Relaxed point defects in BiSb7Te12 (C2/m)

Each is one defect in a periodic cell, named by the atoms that it adds and removes. Nearby atoms may have rearranged, and its site needn't be the most stable one. Unless it was free, the lattice is the bulk crystal's, which may come from another functional.

One interstitial Ni atom (Bi4NiSb28Te48, charge +3, atomic moments summing to 0.9 μB), loosely relaxed in r2SCAN+rVV10:
81
Lattice="-2.4927 8.5958 -10.3445 -2.4927 -8.5958 -10.3445 -14.898 0 0.0072" pbc="T T T"
Te -4.99 0.002 -20.675
Sb -14.962 0.003 -18.722
Bi -7.486 0 -18.66
Te -6.2 -2.218 -16.979
Te -13.714 -2.129 -16.988
Te -17.409 0.003 -17.009
Te -13.714 2.128 -16.989
Te -6.202 2.219 -16.986
Te -10.06 0.001 -16.946
Te -8.751 -2.205 -14.065
Te -4.872 0.002 -14.101
Te -8.742 2.212 -14.067
Te -12.411 -4.286 -14.038
Te -4.959 -4.289 -14.03
Te -16.126 -2.127 -14.027
Te -12.433 0.001 -14.01
Te -16.129 2.135 -14.028
Te -12.412 4.293 -14.035
Te -4.959 4.29 -14.03
Sb -14.911 -4.299 -12.38
Sb -3.703 -2.135 -12.352
Bi -7.417 -0.002 -12.388
Sb -14.914 4.299 -12.379
Sb -11.199 -6.446 -12.329
Sb -3.687 -6.35 -12.313
Sb -7.488 -4.277 -12.344
Sb -11.198 -2.172 -12.32
Sb -14.881 0 -12.289
Sb -3.699 2.127 -12.346
Sb -11.194 2.169 -12.326
Sb -7.485 4.272 -12.342
Sb -11.204 6.443 -12.322
Sb -3.696 6.358 -12.331
Te -13.643 -6.424 -10.348
Te -6.239 -6.429 -10.323
Te -17.383 -4.283 -10.345
Te -9.939 -4.297 -10.343
Te -13.682 -2.168 -10.333
Te -6.211 -2.148 -10.335
Te -9.929 0.002 -10.329
Te -2.504 0 -10.338
Te -6.205 2.143 -10.329
Te -13.672 2.173 -10.342
Te -17.382 4.291 -10.342
Te -9.934 4.298 -10.343
Te -13.647 6.426 -10.345
Te -6.237 6.429 -10.319
Sb -5.016 -4.4 -8.453
Sb -16.156 -6.443 -8.361
Sb -16.13 -2.159 -8.352
Bi -12.308 0.001 -8.419
Sb -16.127 2.183 -8.389
Sb -5.014 4.4 -8.442
Sb -16.153 6.452 -8.354
Sb -8.736 -6.447 -8.327
Sb -12.398 -4.291 -8.304
Sb -8.661 -2.173 -8.346
Sb -4.971 0.001 -8.33
Sb -8.661 2.173 -8.341
Sb -12.394 4.297 -8.308
Sb -8.737 6.455 -8.325
Te -14.914 -4.306 -6.658
Te -7.448 -4.31 -6.671
Te -14.912 4.305 -6.666
Te -7.447 4.307 -6.666
Te -11.138 -2.204 -6.615
Te -3.727 -2.21 -6.59
Te -15.029 0.009 -6.594
Te -7.455 -0.004 -6.65
Te -11.136 2.199 -6.618
Te -3.708 2.183 -6.61
Ni -2.612 -0.02 -6.052
Te -13.691 -2.209 -3.726
Te -6.192 -2.145 -3.681
Te -9.852 0.002 -3.72
Te -6.192 2.146 -3.692
Te -13.686 2.22 -3.725
Te -2.479 0.003 -3.58
Bi -12.405 0.002 -1.98
Sb -5.077 -0.001 -2.004
Te -7.454 -0.001 0.001

One interstitial Ni atom (Bi8NiSb56Te96), relaxed in r2SCAN+rVV10:
161
Lattice="0 17.1916 0 12.4053 8.5958 -10.3517 -4.9855 0 -20.6891" pbc="T T T"
Te 6.169 15.058 -27.369
Te 6.169 19.337 -27.369
Te 6.227 10.809 -27.323
Te 6.231 23.587 -27.323
Te -0.036 4.296 -24.367
Te 3.645 6.377 -24.424
Te 7.503 8.59 -24.419
Te 3.641 10.802 -24.421
Te -0.033 12.886 -24.366
Te 7.401 12.91 -24.386
Te 3.693 15.064 -24.379
Te 0.046 17.189 -24.416
Te 7.394 17.186 -24.375
Te 3.696 19.308 -24.381
Te 7.4 21.461 -24.385
Te -0.046 8.59 -24.346
Sb -2.532 4.291 -22.702
Sb 1.2 6.433 -22.67
Bi 4.949 8.596 -22.716
Sb 1.201 10.76 -22.666
Sb 8.663 10.776 -22.704
Sb -2.528 12.9 -22.703
Sb 4.909 12.894 -22.716
Sb 1.23 15.048 -22.683
Sb 8.653 15.039 -22.683
Bi -2.495 17.192 -22.701
Sb 4.948 17.193 -22.651
Sb 1.231 19.339 -22.684
Sb 8.648 19.34 -22.684
Sb 4.911 21.489 -22.716
Sb 8.659 23.61 -22.701
Sb -2.497 8.598 -22.632
Te -1.256 2.162 -20.694
Te 2.456 4.294 -20.701
Te -1.276 6.427 -20.696
Te 2.455 8.597 -20.699
Te -1.278 10.767 -20.692
Te 6.178 10.778 -20.721
Te 2.457 12.9 -20.703
Te 9.895 12.912 -20.723
Te -1.254 15.03 -20.695
Te 6.181 15.018 -20.695
Te 2.464 17.192 -20.696
Te 9.904 17.193 -20.705
Te 6.18 19.366 -20.694
Te 9.895 21.471 -20.723
Te 6.175 23.601 -20.725
Sb 7.334 8.596 -18.786
Sb -3.733 2.158 -18.719
Sb 0 4.298 -18.686
Sb -3.763 6.445 -18.705
Sb 3.699 6.441 -18.712
Bi -0.045 8.596 -18.693
Sb -3.764 10.744 -18.705
Sb 3.7 10.752 -18.711
Sb -0.001 12.896 -18.686
Sb 7.454 12.887 -18.708
Sb -3.733 15.034 -18.719
Sb 3.686 15.04 -18.711
Sb -0.033 17.191 -18.748
Bi 7.417 17.191 -18.698
Sb 3.686 19.342 -18.713
Sb 7.455 21.497 -18.706
Ni 9.89 8.586 -18.23
Te -2.496 4.295 -17.021
Te 1.258 6.392 -16.975
Te -2.588 8.601 -16.973
Te 4.894 8.603 -16.998
Te 8.689 10.694 -16.999
Te 1.257 10.812 -16.977
Te -2.495 12.907 -17.023
Te 4.962 12.887 -17.029
Te 8.719 14.976 -16.987
Te 1.214 15.061 -17.022
Te -2.484 17.2 -17.037
Te 4.866 17.198 -16.988
Te 1.217 19.336 -17.022
Te 8.712 19.415 -16.984
Te 4.963 21.509 -17.033
Te 8.69 23.694 -16.994
Te -1.303 6.385 -14.073
Te 2.545 8.591 -14.059
Te -1.308 10.792 -14.073
Te 6.162 14.976 -14.082
Te 9.993 17.188 -14.067
Te 6.16 19.397 -14.079
Te -1.246 2.135 -14.025
Te 2.462 4.289 -14.025
Te 6.197 6.454 -14.025
Te 9.896 8.587 -14.001
Te 6.202 10.729 -14.025
Te 2.462 12.893 -14.024
Te 9.913 12.878 -14.022
Te -1.252 15.046 -14.024
Te 2.471 17.188 -14.018
Te 9.915 21.493 -14.022
Sb -0.037 4.304 -12.372
Sb -0.041 12.887 -12.373
Sb 7.411 12.898 -12.363
Bi 7.45 17.193 -12.358
Sb 7.409 21.486 -12.362
Sb 3.727 6.446 -12.332
Bi 0 8.598 -12.346
Sb 7.448 8.597 -12.292
Sb 3.728 10.748 -12.333
Sb 11.147 10.756 -12.322
Sb 3.706 15.031 -12.331
Sb 11.173 15.044 -12.34
Sb 0.029 17.191 -12.305
Sb 11.174 19.342 -12.338
Sb 3.706 19.355 -12.331
Sb 11.147 23.628 -12.323
Te 1.242 2.169 -10.363
Te 4.957 4.3 -10.355
Te 8.668 10.763 -10.353
Te 4.954 12.893 -10.351
Te 12.403 12.896 -10.354
Te 1.244 15.024 -10.373
Te -2.503 17.19 -10.44
Te 12.4 17.191 -10.353
Te 8.669 23.622 -10.355
Te 1.243 6.431 -10.346
Te 4.953 8.597 -10.346
Te 1.242 10.762 -10.343
Te 8.687 15.028 -10.35
Te 4.937 17.191 -10.344
Te 8.684 19.356 -10.347
Sb -1.233 2.214 -8.399
Sb -1.229 6.439 -8.363
Sb 6.187 6.445 -8.365
Sb 2.467 8.595 -8.407
Sb 6.186 10.746 -8.365
Sb -1.232 10.752 -8.358
Sb -1.233 14.97 -8.404
Sb 6.204 15.031 -8.377
Bi 2.44 17.189 -8.354
Sb 9.906 17.192 -8.407
Sb 6.202 19.353 -8.378
Sb 2.5 4.309 -8.316
Bi 9.91 8.596 -8.349
Sb 2.5 12.884 -8.316
Sb 9.945 12.891 -8.343
Sb 9.946 21.494 -8.343
Te 3.721 6.471 -6.668
Te 0.007 8.604 -6.686
Te 3.72 10.736 -6.668
Te 7.451 12.91 -6.68
Te 7.451 17.2 -6.699
Te 7.448 21.484 -6.68
Te 0.036 4.374 -6.631
Te 7.361 8.601 -6.635
Te 0.032 12.833 -6.627
Te 3.757 14.998 -6.629
Te -0.143 17.198 -6.604
Te 3.751 19.397 -6.629
Te 1.18 2.204 -3.723
Te 1.246 6.456 -3.673
Te 1.245 10.723 -3.673
Te 1.184 14.976 -3.725
Te -0.001 0 -0.001
Te 0 12.891 0

One interstitial Co atom (Bi4CoSb28Te48, charge +3), relaxed in r2SCAN+rVV10:
81
Lattice="-2.4927 8.5958 -10.3445 -2.4927 -8.5958 -10.3445 -14.898 0 0.0072" pbc="T T T"
Te -19.849 0.052 -20.569
Sb -14.954 0.006 -18.759
Bi -7.525 -0.032 -18.642
Te -13.734 -2.152 -17.028
Te -17.393 0.023 -17.004
Te -13.701 2.14 -17.023
Te -6.197 -2.208 -16.916
Te -10.062 -0.003 -16.923
Te -6.176 2.182 -16.944
Te -12.403 -4.295 -14.053
Te -16.117 -2.142 -14.062
Te -4.868 0.027 -14.088
Te -8.717 2.227 -14.053
Te -4.969 -4.322 -14.028
Te -8.692 -2.211 -14.044
Te -12.406 -0.008 -14.038
Te -16.116 2.124 -14.043
Te -12.447 4.28 -14.006
Te -4.865 4.517 -14.031
Sb -3.688 -6.394 -12.354
Sb -14.889 -4.281 -12.394
Sb -11.185 -2.167 -12.366
Sb -3.697 -2.149 -12.387
Sb -3.634 2.086 -12.375
Sb -7.583 4.344 -12.369
Sb -11.19 -6.45 -12.322
Sb -7.458 -4.294 -12.314
Sb -14.853 -0.039 -12.33
Bi -7.423 0.002 -12.327
Sb -11.201 2.141 -12.312
Sb -14.922 4.211 -12.319
Sb -11.259 6.447 -12.32
Sb -3.763 6.444 -12.144
Te -2.517 -4.349 -10.451
Te -2.523 0.05 -10.455
Te -13.658 -6.443 -10.387
Te -13.65 -2.169 -10.392
Te -13.675 2.161 -10.399
Te -9.921 4.296 -10.376
Te -6.206 -6.41 -10.279
Te -9.962 -4.302 -10.307
Te -6.173 -2.162 -10.345
Te -9.953 -0.004 -10.323
Te -6.188 2.147 -10.274
Te -13.684 6.433 -10.342
Te -6.262 6.434 -10.299
Te -17.361 4.253 -10.229
Sb -16.157 -2.157 -8.52
Sb -8.69 -6.449 -8.357
Sb -8.607 -2.159 -8.377
Sb -4.999 0.1 -8.401
Sb -8.686 2.162 -8.377
Sb -16.191 -6.479 -8.334
Sb -4.938 -4.376 -8.335
Sb -12.312 -4.268 -8.307
Bi -12.375 -0.066 -8.304
Sb -16.235 2.199 -8.345
Sb -12.436 4.285 -8.342
Sb -4.997 4.338 -8.289
Sb -16.162 6.437 -8.31
Sb -8.725 6.447 -8.296
Te -7.429 -4.303 -6.671
Te -7.436 0.011 -6.677
Te -14.927 4.273 -6.655
Te -15.029 -4.103 -6.646
Te -11.094 -2.223 -6.607
Te -3.548 -2.147 -6.608
Te -15.09 -0.204 -6.605
Te -11.175 2.197 -6.637
Te -3.75 2.158 -6.647
Te -7.482 4.283 -6.634
Co -1.283 -2.184 -5.174
Te -13.861 -2.196 -3.738
Te -6.236 -2.13 -3.679
Te -2.363 -0.212 -3.704
Te -9.872 0.01 -3.717
Te -6.173 2.135 -3.657
Te -13.698 2.222 -3.736
Bi -12.422 0.047 -1.999
Sb -5.038 -0.037 -1.985
Te -7.423 0.001 -0.028

One interstitial Co atom (Bi4CoSb28Te48, charge +1, atomic moments summing to 1.9 μB), relaxed in r2SCAN+rVV10:
81
Lattice="-2.4927 8.5958 -10.3445 -2.4927 -8.5958 -10.3445 -14.898 0 0.0072" pbc="T T T"
Te -5.001 0.001 -20.653
Sb -14.936 0.007 -18.722
Bi -7.488 0.002 -18.651
Te -13.696 -2.157 -17.007
Te -6.198 -2.218 -16.957
Te -17.404 -0.002 -17.003
Te -10.069 -0.004 -16.982
Te -13.693 2.156 -17.007
Te -6.194 2.214 -16.957
Te -8.731 -2.212 -14.072
Te -8.727 2.22 -14.073
Te -12.405 -4.28 -14.039
Te -4.956 -4.308 -13.996
Te -16.129 -2.154 -14.014
Te -12.419 0.003 -14.019
Te -4.858 0.005 -14.049
Te -16.127 2.16 -14.014
Te -12.406 4.287 -14.037
Te -4.954 4.316 -13.994
Sb -14.885 -4.297 -12.385
Bi -7.438 0.001 -12.378
Sb -14.884 4.295 -12.379
Sb -3.79 -6.463 -12.33
Sb -11.184 -6.405 -12.323
Sb -7.499 -4.296 -12.327
Sb -3.704 -2.154 -12.318
Sb -11.177 -2.149 -12.331
Sb -14.886 -0.003 -12.3
Sb -11.177 2.148 -12.331
Sb -3.7 2.153 -12.32
Sb -7.496 4.298 -12.33
Sb -11.187 6.408 -12.325
Sb -3.793 6.465 -12.322
Te -6.213 -6.433 -10.361
Te -9.957 -4.305 -10.366
Te -13.694 -2.192 -10.393
Te -9.924 0 -10.378
Te -13.691 2.189 -10.392
Te -9.957 4.306 -10.368
Te -6.214 6.434 -10.36
Te -13.637 -6.401 -10.286
Te -17.373 -4.289 -10.312
Te -6.22 -2.16 -10.325
Te -17.372 0.001 -10.33
Te -6.218 2.164 -10.327
Te -17.374 4.292 -10.311
Te -13.638 6.41 -10.284
Sb -8.728 -6.44 -8.369
Sb -4.934 -4.297 -8.358
Sb -16.147 -2.19 -8.356
Sb -8.641 -2.13 -8.358
Bi -12.432 -0.001 -8.441
Sb -4.943 0.001 -8.394
Sb -8.638 2.133 -8.366
Sb -16.143 2.191 -8.354
Sb -4.936 4.3 -8.356
Sb -8.732 6.444 -8.367
Sb -16.153 -6.445 -8.348
Sb -12.447 -4.297 -8.293
Sb -12.446 4.303 -8.296
Sb -16.153 6.449 -8.348
Te -7.478 -4.287 -6.69
Te -3.734 -2.146 -6.674
Te -7.438 -0.002 -6.68
Te -3.736 2.143 -6.674
Te -7.478 4.28 -6.692
Te -14.926 -4.314 -6.638
Te -11.194 -2.11 -6.587
Te -14.901 -0.005 -6.594
Te -11.194 2.102 -6.594
Te -14.925 4.31 -6.64
Co -12.42 0.001 -5.172
Te -13.642 -2.099 -3.738
Te -6.205 -2.142 -3.667
Te -9.938 0.007 -3.739
Te -2.502 0.005 -3.661
Te -13.643 2.11 -3.746
Te -6.205 2.149 -3.666
Bi -12.405 0.004 -1.889
Sb -4.997 0 -1.947
Te -7.465 0.001 -0.004

One interstitial Co atom (Bi4CoSb28Te48, charge -1), loosely relaxed in r2SCAN+rVV10:
81
Lattice="-2.4927 8.5958 -10.3445 -2.4927 -8.5958 -10.3445 -14.898 0 0.0072" pbc="T T T"
Te -12.424 -0.001 -20.666
Sb -14.918 0.002 -18.751
Bi -7.454 0.001 -18.679
Te -6.191 -2.241 -16.956
Te -13.672 -2.128 -17.013
Te -17.41 0 -17.012
Te -10.021 -0.005 -16.977
Te -13.672 2.12 -17.012
Te -6.186 2.233 -16.953
Te -4.992 -4.351 -14.05
Te -8.721 -2.225 -14.069
Te -4.894 0.005 -14.06
Te -8.722 2.232 -14.07
Te -4.995 4.363 -14.051
Te -12.407 -4.287 -14.013
Te -16.117 -2.113 -13.998
Te -12.372 0.004 -14.009
Te -16.116 2.12 -14.001
Te -12.407 4.293 -14.013
Sb -14.937 -4.295 -12.355
Bi -7.455 0.002 -12.359
Sb -3.761 2.208 -12.355
Sb -14.936 4.296 -12.354
Sb -11.166 -6.438 -12.318
Sb -3.745 -6.439 -12.306
Sb -7.478 -4.289 -12.338
Sb -11.192 -2.161 -12.305
Sb -3.76 -2.2 -12.35
Sb -14.863 -0.002 -12.277
Sb -11.196 2.159 -12.303
Sb -7.479 4.289 -12.341
Sb -11.167 6.44 -12.323
Sb -3.747 6.437 -12.3
Te -17.399 0.009 -10.518
Te -2.503 -4.288 -10.362
Te -6.222 -2.184 -10.366
Te -6.221 2.189 -10.373
Te -2.504 4.292 -10.364
Te -13.665 -6.431 -10.331
Te -6.202 -6.415 -10.319
Te -9.937 -4.312 -10.342
Te -13.658 -2.168 -10.345
Te -9.963 -0.001 -10.327
Te -13.657 2.168 -10.349
Te -9.939 4.315 -10.347
Te -13.667 6.433 -10.33
Te -6.202 6.413 -10.315
Sb -8.695 -6.433 -8.357
Sb -16.148 -2.162 -8.39
Sb -5.002 0 -8.444
Sb -16.152 2.15 -8.384
Sb -8.694 6.436 -8.356
Sb -16.111 -6.425 -8.323
Sb -12.429 -4.309 -8.284
Sb -4.925 -4.266 -8.319
Sb -8.704 -2.133 -8.319
Bi -12.476 0.002 -8.332
Sb -8.704 2.138 -8.325
Sb -12.428 4.311 -8.29
Sb -4.925 4.269 -8.319
Sb -16.109 6.427 -8.321
Co -2.506 -0.014 -8.023
Te -7.45 -4.264 -6.659
Te -7.45 4.255 -6.658
Te -14.861 -4.422 -6.572
Te -11.194 -2.212 -6.6
Te -3.733 -2.05 -6.627
Te -15.067 -0.002 -6.579
Te -7.569 -0.001 -6.613
Te -3.725 2.041 -6.628
Te -11.19 2.209 -6.604
Te -14.862 4.415 -6.574
Te -13.698 -2.216 -3.713
Te -6.196 -2.096 -3.656
Te -9.866 0.011 -3.703
Te -2.481 0.005 -3.651
Te -6.191 2.106 -3.655
Te -13.693 2.224 -3.717
Bi -12.403 0 -1.992
Sb -4.938 0.002 -1.933
Te -0.006 0.002 -0.008

One interstitial Co atom (Bi4CoSb28Te48, atomic moments summing to 1.1 μB), loosely relaxed in r2SCAN+rVV10:
81
Lattice="-2.4927 8.5958 -10.3445 -2.4927 -8.5958 -10.3445 -14.898 0 0.0072" pbc="T T T"
Te -12.418 -0.001 -20.66
Sb -14.923 0.002 -18.747
Bi -7.456 0 -18.674
Te -13.676 -2.13 -17.008
Te -17.401 -0.001 -17.009
Te -10.023 -0.003 -16.971
Te -13.675 2.122 -17.008
Te -6.184 -2.236 -16.949
Te -6.182 2.229 -16.949
Te -4.99 -4.363 -14.055
Te -8.718 -2.212 -14.059
Te -4.896 0.006 -14.067
Te -8.719 2.219 -14.06
Te -4.993 4.374 -14.059
Te -12.396 -4.291 -14.008
Te -16.118 -2.128 -14.013
Te -12.36 0.004 -14.017
Te -16.117 2.136 -14.016
Te -12.395 4.297 -14.008
Sb -14.932 -4.304 -12.368
Sb -3.756 -2.212 -12.37
Sb -3.758 2.219 -12.376
Sb -14.929 4.303 -12.365
Sb -11.168 -6.441 -12.303
Sb -3.745 -6.449 -12.313
Sb -7.486 -4.299 -12.347
Sb -11.185 -2.163 -12.305
Sb -14.845 -0.001 -12.321
Bi -7.443 0.001 -12.345
Sb -11.188 2.16 -12.303
Sb -7.487 4.299 -12.35
Sb -11.169 6.44 -12.306
Sb -3.747 6.447 -12.309
Te -17.399 0.009 -10.544
Te -2.501 -4.298 -10.361
Te -13.665 -2.165 -10.356
Te -13.664 2.165 -10.356
Te -2.501 4.298 -10.36
Te -13.659 -6.43 -10.332
Te -6.196 -6.416 -10.315
Te -9.93 -4.302 -10.333
Te -6.2 -2.159 -10.327
Te -9.959 -0.001 -10.313
Te -6.199 2.161 -10.332
Te -9.931 4.302 -10.333
Te -13.659 6.432 -10.332
Te -6.197 6.416 -10.312
Sb -16.152 -2.191 -8.419
Bi -12.477 0.001 -8.361
Sb -5.123 0.002 -8.387
Sb -16.149 2.194 -8.406
Sb -16.116 -6.434 -8.322
Sb -8.693 -6.438 -8.349
Sb -12.427 -4.316 -8.284
Sb -4.933 -4.275 -8.317
Sb -8.726 -2.158 -8.318
Sb -8.726 2.162 -8.324
Sb -12.425 4.318 -8.289
Sb -4.931 4.278 -8.315
Sb -16.114 6.437 -8.323
Sb -8.691 6.439 -8.344
Co -2.544 -0.004 -8.072
Te -7.45 -4.277 -6.653
Te -7.449 4.267 -6.65
Te -14.874 -4.406 -6.589
Te -11.191 -2.209 -6.599
Te -3.74 -2.061 -6.63
Te -15.084 -0.002 -6.619
Te -7.565 -0.002 -6.6
Te -3.736 2.058 -6.627
Te -11.186 2.204 -6.605
Te -14.874 4.402 -6.587
Te -13.692 -2.203 -3.715
Te -9.837 0.006 -3.69
Te -13.687 2.208 -3.723
Te -6.171 -2.118 -3.633
Te -2.482 0.004 -3.644
Te -6.167 2.127 -3.634
Bi -12.408 0 -1.985
Sb -4.933 0 -1.903
Te -0.001 -0.001 -0.01

One interstitial Co atom (Bi4CoSb28Te48, charge +2, atomic moments summing to 2.6 μB), loosely relaxed in r2SCAN+rVV10:
81
Lattice="-2.4927 8.5958 -10.3445 -2.4927 -8.5958 -10.3445 -14.898 0 0.0072" pbc="T T T"
Te -19.865 0.031 -20.621
Sb -14.944 0.011 -18.734
Bi -7.5 -0.009 -18.661
Te -13.707 -2.148 -17.01
Te -17.39 0.016 -16.998
Te -13.697 2.153 -17.023
Te -6.2 -2.21 -16.935
Te -10.059 0 -16.945
Te -6.193 2.203 -16.931
Te -8.72 -2.207 -14.073
Te -4.875 0.008 -14.081
Te -8.729 2.221 -14.065
Te -12.413 -4.299 -14.034
Te -4.965 -4.321 -14.033
Te -16.121 -2.144 -14.037
Te -12.419 0.003 -14.024
Te -16.116 2.142 -14.04
Te -12.433 4.293 -14.006
Te -4.913 4.424 -14.021
Sb -14.917 -4.302 -12.372
Sb -7.462 -4.302 -12.374
Sb -11.192 -2.164 -12.357
Sb -3.708 -2.156 -12.351
Bi -7.429 0.002 -12.354
Sb -3.665 2.113 -12.363
Sb -7.533 4.315 -12.368
Sb -11.184 -6.454 -12.314
Sb -3.698 -6.426 -12.349
Sb -14.876 -0.009 -12.313
Sb -11.207 2.159 -12.308
Sb -14.94 4.267 -12.331
Sb -11.204 6.441 -12.318
Sb -3.753 6.436 -12.197
Te -13.656 -6.436 -10.356
Te -17.399 -4.321 -10.379
Te -13.679 -2.164 -10.373
Te -2.504 0.018 -10.397
Te -13.679 2.163 -10.366
Te -9.931 4.29 -10.354
Te -6.215 -6.422 -10.324
Te -9.947 -4.297 -10.329
Te -6.184 -2.168 -10.343
Te -9.945 -0.003 -10.339
Te -6.192 2.156 -10.317
Te -17.373 4.268 -10.279
Te -13.668 6.43 -10.328
Te -6.241 6.426 -10.314
Sb -8.699 -6.439 -8.364
Sb -12.333 -4.268 -8.356
Sb -16.167 -2.159 -8.388
Sb -8.648 -2.155 -8.369
Sb -4.992 0.043 -8.417
Sb -8.682 2.153 -8.381
Sb -16.188 -6.452 -8.323
Sb -4.942 -4.341 -8.336
Bi -12.392 -0.03 -8.344
Sb -16.214 2.172 -8.321
Sb -12.411 4.284 -8.332
Sb -4.973 4.31 -8.297
Sb -16.142 6.44 -8.322
Sb -8.725 6.445 -8.307
Te -7.449 -4.293 -6.67
Te -7.444 0.001 -6.68
Te -14.914 4.287 -6.651
Te -14.94 -4.228 -6.645
Te -11.122 -2.213 -6.622
Te -3.724 -2.143 -6.633
Te -15.008 -0.083 -6.598
Te -3.761 2.131 -6.641
Te -11.151 2.193 -6.634
Te -7.479 4.278 -6.646
Co -1.297 -2.186 -5.326
Te -13.771 -2.192 -3.702
Te -6.21 -2.132 -3.668
Te -2.433 -0.118 -3.672
Te -9.852 -0.004 -3.708
Te -6.178 2.125 -3.67
Te -13.68 2.204 -3.739
Bi -12.41 0.023 -1.984
Sb -4.995 -0.025 -1.944
Te -7.439 0.003 -0.004
